Relaxed surfaces of Cu2ZnSiTe4 (I-42m)

Miller indices refer to the conventional cell with roughly a = 6.0 Å, c = 11.9 Å. A slab's termination, or an adsorbate's site, needn't be the most stable one. Unless it was free, the lattice is the bulk crystal's, which may come from another functional.

A (001) slab with O added as an adsorbate (4 Cu, 1 O, 2 Si, 8 Te and 2 Zn atoms), relaxed in r2SCAN+rVV10 with the first 11 atoms held:
17
Lattice="5.9486 0 0 0 5.9486 0 0 0 26.0988" pbc="T T F"
Cu 0 2.974 7.093
Te 1.765 1.376 7.26
Te 4.183 4.572 7.26
Zn 0 0 8.773
Si 2.974 2.974 8.856
Te 4.456 1.551 10.378
Te 1.492 4.397 10.378
Cu 2.974 0 11.73
Cu 0 2.974 11.869
Te 1.482 1.423 13.221
Te 4.466 4.526 13.221
O 4.768 5.82 14.748
Zn 2.958 3.11 14.846
Si 0.23 0.558 15.269
Cu 3.228 0.779 15.911
Te 1.695 4.887 16.505
Te 5.003 2.328 16.654

A (001) slab with O added as an adsorbate (4 Cu, 1 O, 2 Si, 8 Te and 2 Zn atoms), relaxed in r2SCAN+rVV10 with the first 11 atoms held:
17
Lattice="5.9486 0 0 0 5.9486 0 0 0 26.0988" pbc="T T F"
Cu 0 2.974 7.093
Te 1.765 1.376 7.26
Te 4.183 4.572 7.26
Zn 0 0 8.773
Si 2.974 2.974 8.856
Te 4.456 1.551 10.378
Te 1.492 4.397 10.378
Cu 2.974 0 11.73
Cu 0 2.974 11.869
Te 1.482 1.423 13.221
Te 4.466 4.526 13.221
Si 0.013 5.904 14.719
Zn 3.189 2.803 14.844
O 0.593 4.61 15.495
Te 5.051 1.633 16.364
Cu 3.408 5.864 16.705
Te 1.925 4.007 16.858

A (001) slab (4 Cu, 2 Si, 8 Te and 2 Zn atoms), relaxed in r2SCAN+rVV10 with the first 11 atoms held:
16
Lattice="5.9486 0 0 0 5.9486 0 0 0 26.0988" pbc="T T F"
Cu 0 2.974 7.093
Te 1.765 1.376 7.26
Te 4.183 4.572 7.26
Zn 0 0 8.773
Si 2.974 2.974 8.856
Te 4.456 1.551 10.378
Te 1.492 4.397 10.378
Cu 2.974 0 11.73
Cu 0 2.974 11.869
Te 1.482 1.423 13.221
Te 4.466 4.526 13.221
Si 0.018 5.936 14.8
Zn 3.045 3.062 14.89
Cu 2.449 0.621 15.54
Te 4.668 1.478 16.387
Te 1.34 4.473 16.39

A (001) slab with H2O added as an adsorbate (4 Cu, 2 H, 1 O, 2 Si, 8 Te and 2 Zn atoms), relaxed in r2SCAN+rVV10 with the first 11 atoms held:
19
Lattice="5.9486 0 0 0 5.9486 0 0 0 26.0988" pbc="T T F"
Cu 0 2.974 7.093
Te 1.765 1.376 7.26
Te 4.183 4.572 7.26
Zn 0 0 8.773
Si 2.974 2.974 8.856
Te 4.456 1.551 10.378
Te 1.492 4.397 10.378
Cu 2.974 0 11.73
Cu 0 2.974 11.869
Te 1.482 1.423 13.221
Te 4.466 4.526 13.221
Si 5.948 0.013 14.74
Zn 2.979 2.953 14.797
Te 4.625 1.509 16.314
Te 1.241 4.371 16.3
Cu 3.283 5.506 16.95
H 5.26 4.374 18.106
O 4.343 4.438 18.431
H 4.061 3.519 18.515

A (001) slab with H2O added as an adsorbate (4 Cu, 2 H, 1 O, 2 Si, 8 Te and 2 Zn atoms), relaxed in r2SCAN+rVV10 with the first 11 atoms held:
19
Lattice="5.9486 0 0 0 5.9486 0 0 0 26.0988" pbc="T T F"
Cu 0 2.974 7.093
Te 1.765 1.376 7.26
Te 4.183 4.572 7.26
Zn 0 0 8.773
Si 2.974 2.974 8.856
Te 4.456 1.551 10.378
Te 1.492 4.397 10.378
Cu 2.974 0 11.73
Cu 0 2.974 11.869
Te 1.482 1.423 13.221
Te 4.466 4.526 13.221
Si 0.005 5.938 14.791
Zn 3.016 3.067 14.851
Cu 2.211 0.759 15.763
Te 4.587 1.437 16.335
Te 1.289 4.409 16.341
O 1.687 1.624 17.981
H 0.729 1.776 17.963
H 1.786 0.752 18.384

A (001) slab with H2O added as an adsorbate (4 Cu, 2 H, 1 O, 2 Si, 8 Te and 2 Zn atoms), relaxed in r2SCAN+rVV10 with the first 11 atoms held:
19
Lattice="5.9486 0 0 0 5.9486 0 0 0 26.0988" pbc="T T F"
Cu 0 2.974 7.093
Te 1.765 1.376 7.26
Te 4.183 4.572 7.26
Zn 0 0 8.773
Si 2.974 2.974 8.856
Te 4.456 1.551 10.378
Te 1.492 4.397 10.378
Cu 2.974 0 11.73
Cu 0 2.974 11.869
Te 1.482 1.423 13.221
Te 4.466 4.526 13.221
Si 5.938 0.005 14.788
Zn 2.908 2.86 14.889
Cu 3.421 5.263 15.539
Te 4.563 1.402 16.379
Te 1.207 4.397 16.376
H 1.816 0.801 17.929
O 1.889 1.689 18.305
H 1.009 1.862 18.653

A (001) slab (4 Cu, 2 Si, 8 Te and 2 Zn atoms), relaxed in r2SCAN+rVV10 with the first 11 atoms held:
16
Lattice="5.9486 0 0 0 5.9486 0 0 0 26.0988" pbc="T T F"
Cu 0 2.974 7.093
Te 1.765 1.376 7.26
Te 4.183 4.572 7.26
Zn 0 0 8.773
Si 2.974 2.974 8.856
Te 4.456 1.551 10.378
Te 1.492 4.397 10.378
Cu 2.974 0 11.73
Cu 0 2.974 11.869
Te 1.482 1.423 13.221
Te 4.466 4.526 13.221
Si 5.946 0.002 14.743
Zn 2.968 2.977 14.826
Te 4.737 1.602 16.338
Te 1.206 4.357 16.341
Cu 2.97 0.007 16.518
